Relaxed structures: I41/amd MoB(001) on Fm-3m TiC(100)

1 cell of MoB(001) on 1 of TiC(100), with [100] along [011]; the film is strained by −1.8% and −1.8% in the plane and +1.7% along its normal. The learned potential PET-MAD placed the film on the substrate, for up to three pairs of terminations. DFT then relaxed up to 6 Å on each side of the interface, with the rest of the substrate held and the rest of the film rigid, and the same atoms of each slab alone.

The interface (6 B, 6 C, 6 Mo and 6 Ti atoms), relaxed in r2SCAN+rVV10:
24
Lattice="3.0589 0 0 0 3.0589 0 0 0 38.4" pbc="T T F"
C 3.058 0 7.147
Ti 1.528 1.53 7.248
Ti 3.058 0.002 9.337
C 1.528 1.529 9.321
Ti 1.528 1.532 11.482
C 3.059 3.058 11.474
Ti 3.058 0.001 13.638
C 1.529 1.53 13.641
C 0 0.001 15.793
Ti 1.529 1.53 15.788
Ti 0 0.001 17.908
C 1.53 1.53 17.976
Mo 1.53 1.53 20.072
B 0 0.001 20.154
Mo 0 0.001 22.295
B 1.53 1.53 23
B 0 1.53 24.013
Mo 1.53 0.001 24.766
Mo 0.001 1.53 26.548
B 1.529 0.001 27.267
B 1.529 1.531 28.33
Mo 0.001 0.001 28.991
Mo 1.53 1.534 30.914
B 0.001 0.006 31.251

The strained slab of I41/amd MoB(001) alone (6 B and 6 Mo atoms), relaxed in r2SCAN+rVV10:
12
Lattice="3.0589 0 0 0 3.0589 0 0 0 25.6" pbc="T T F"
B 0.003 3.055 7.13
Mo 1.532 1.526 7.581
Mo 0.002 3.055 9.432
B 1.532 1.526 10.13
B 0.003 1.526 11.175
Mo 1.532 3.055 11.897
Mo 0.003 1.525 13.702
B 1.531 3.055 14.421
B 1.531 1.526 15.483
Mo 0.003 3.055 16.145
Mo 1.532 1.529 18.068
B 0.003 0.002 18.405
